Relaxed surfaces of Ba3Zn2Ga (C2/c)

Miller indices refer to the conventional cell with roughly a = 10.6 Å, b = 10.9 Å, c = 7.0 Å, beta = 101.5°. A slab's termination, or an adsorbate's site, needn't be the most stable one. Unless it was free, the lattice is the bulk crystal's, which may come from another functional.

A (010) slab (12 Ba, 4 Ga and 8 Zn atoms), relaxed in PBEsol:
24
Lattice="6.9397 0 0 2.1257 10.3196 0 0 0 24.5704" pbc="T T F"
Ba 1.735 0 7.903
Ba 4.751 3.387 7.921
Ba 7.784 6.932 7.921
Ga 5.205 0 9.024
Zn 1.276 3.451 9.041
Zn 4.32 6.869 9.041
Zn 6.729 1.707 10.007
Ga 2.798 5.16 10.038
Zn 5.806 8.613 10.007
Ba 3.212 1.742 11.21
Ba 6.268 5.16 11.195
Ba 2.383 8.578 11.21
Ba 6.682 1.742 13.361
Ba 2.798 5.16 13.375
Ba 5.853 8.578 13.361
Ga 6.268 5.16 14.532
Zn 3.26 1.707 14.563
Zn 2.336 8.613 14.563
Ga 1.735 0 15.547
Zn 4.746 3.451 15.529
Zn 7.789 6.869 15.529
Ba 1.281 3.387 16.649
Ba 4.314 6.932 16.649
Ba 5.205 0 16.667

A (130) slab (18 Ba, 6 Ga and 12 Zn atoms), relaxed in PBEsol with the first 16 atoms held:
36
Lattice="6.9397 0 0 3.1886 16.4159 0 0 0 27.5002" pbc="T T F"
Zn 8.854 12.406 11.62
Ba 8.393 16.056 11.595
Ba 4.787 3.581 12.497
Zn 4.321 7.234 12.467
Ba 5.342 12.835 12.729
Zn 5.807 9.182 12.758
Ba 1.735 0.36 13.631
Zn 1.274 4.009 13.606
Ga 2.798 5.932 13.915
Ba 2.38 9.545 13.89
Ga 5.205 0.753 14.747
Ba 8.812 13.556 14.771
Ba 6.268 6.325 15.03
Zn 6.728 2.676 15.056
Ba 5.85 10.266 15.933
Zn 5.384 13.919 15.903
Ba 10.049 16.183 7.87
Zn 3.348 0.25 8.899
Ba 6.853 13.192 9.102
Zn 4.987 2.065 9.46
Zn 3.437 13.645 10.129
Ba 3.836 10.055 10.202
Ba 1.453 2.677 10.318
Ga 4.915 15.649 10.522
Ba 7.708 6.949 11.312
Ga 7.331 10.457 11.251
Ba 3.302 3.054 16.172
Zn 6.875 15.878 16.249
Zn 2.362 10.716 17.032
Ba 2.64 7.141 17.195
Ba 3.427 16.217 17.321
Ga 3.816 12.715 17.428
Ga 5.994 7.738 18.033
Zn 7.675 9.511 18.504
Ba 7.331 13.085 18.453
Ba 4.157 10.07 19.601

A (131) slab (24 Ba, 8 Ga and 16 Zn atoms), relaxed in PBEsol:
48
Lattice="9.5409 0 0 0.003 13.736 0 0 0 25.5348" pbc="T T F"
Ba 0.86 12.569 8.007
Zn 4.066 3.436 8.122
Ba 0.849 3.463 8.115
Ba 0.868 7.976 8.082
Zn 4.091 7.99 8.122
Ga 4.073 12.584 8.214
Ba 6.613 1.126 8.33
Ba 6.596 10.331 8.339
Ba 6.621 5.685 8.354
Zn 3.303 1.144 8.722
Zn 3.295 10.28 8.695
Ga 3.288 5.718 8.773
Ga 8.203 3.427 10.731
Zn 8.2 8.024 10.744
Zn 8.232 12.585 10.729
Ba 4.782 3.404 11.202
Ba 4.812 8.038 11.2
Ba 4.877 12.589 11.333
Ba 1.408 1.134 11.45
Zn 7.596 1.141 11.525
Ba 1.456 5.725 11.519
Zn 7.638 5.724 11.525
Ba 1.477 10.303 11.493
Ga 7.625 10.306 11.591
Ga 2.914 8.008 13.944
Zn 2.94 3.437 14.01
Ba 9.062 8.011 14.041
Zn 2.901 12.59 14.01
Ba 9.082 12.589 14.016
Ba 9.127 3.443 14.085
Ba 5.662 5.725 14.202
Ba 5.754 1.174 14.332
Ba 5.726 10.276 14.334
Ga 2.333 1.15 14.804
Zn 2.307 5.729 14.806
Zn 2.339 10.29 14.791
Zn 7.233 3.434 16.813
Zn 7.244 8.033 16.84
Ga 7.251 12.595 16.762
Ba 3.923 3.451 17.205
Ba 3.943 7.982 17.195
Ba 3.917 12.628 17.181
Ga 6.466 5.73 17.321
Ba 0.146 1.115 17.419
Zn 6.47 1.141 17.413
Zn 6.448 10.324 17.413
Ba 0.138 5.745 17.528
Ba 0.129 10.337 17.453

A (100) slab (12 Ba, 4 Ga and 8 Zn atoms), relaxed in PBEsol:
24
Lattice="6.9397 0 0 0 10.9304 0 0 0 24.4483" pbc="T T F"
Ba 3.472 4.212 7.819
Ba 0.002 6.718 7.819
Zn 6.859 3.453 8.213
Zn 3.389 7.477 8.213
Ba 1.782 1.052 9.559
Ba 5.252 9.878 9.559
Ga 5.279 2.215 9.7
Ga 1.809 8.715 9.7
Zn 3.637 3.191 11.305
Zn 0.167 7.74 11.305
Ba 0.38 4.416 11.395
Ba 3.849 6.515 11.395
Ba 5.497 1.049 13.053
Zn 2.24 2.274 13.143
Zn 5.71 8.656 13.143
Ba 2.027 9.881 13.053
Ga 0.598 3.25 14.749
Ga 4.068 7.68 14.749
Ba 4.094 4.413 14.89
Ba 0.625 6.517 14.89
Zn 5.957 2.012 16.235
Zn 2.488 8.918 16.235
Ba 2.404 1.253 16.629
Ba 5.874 9.678 16.629
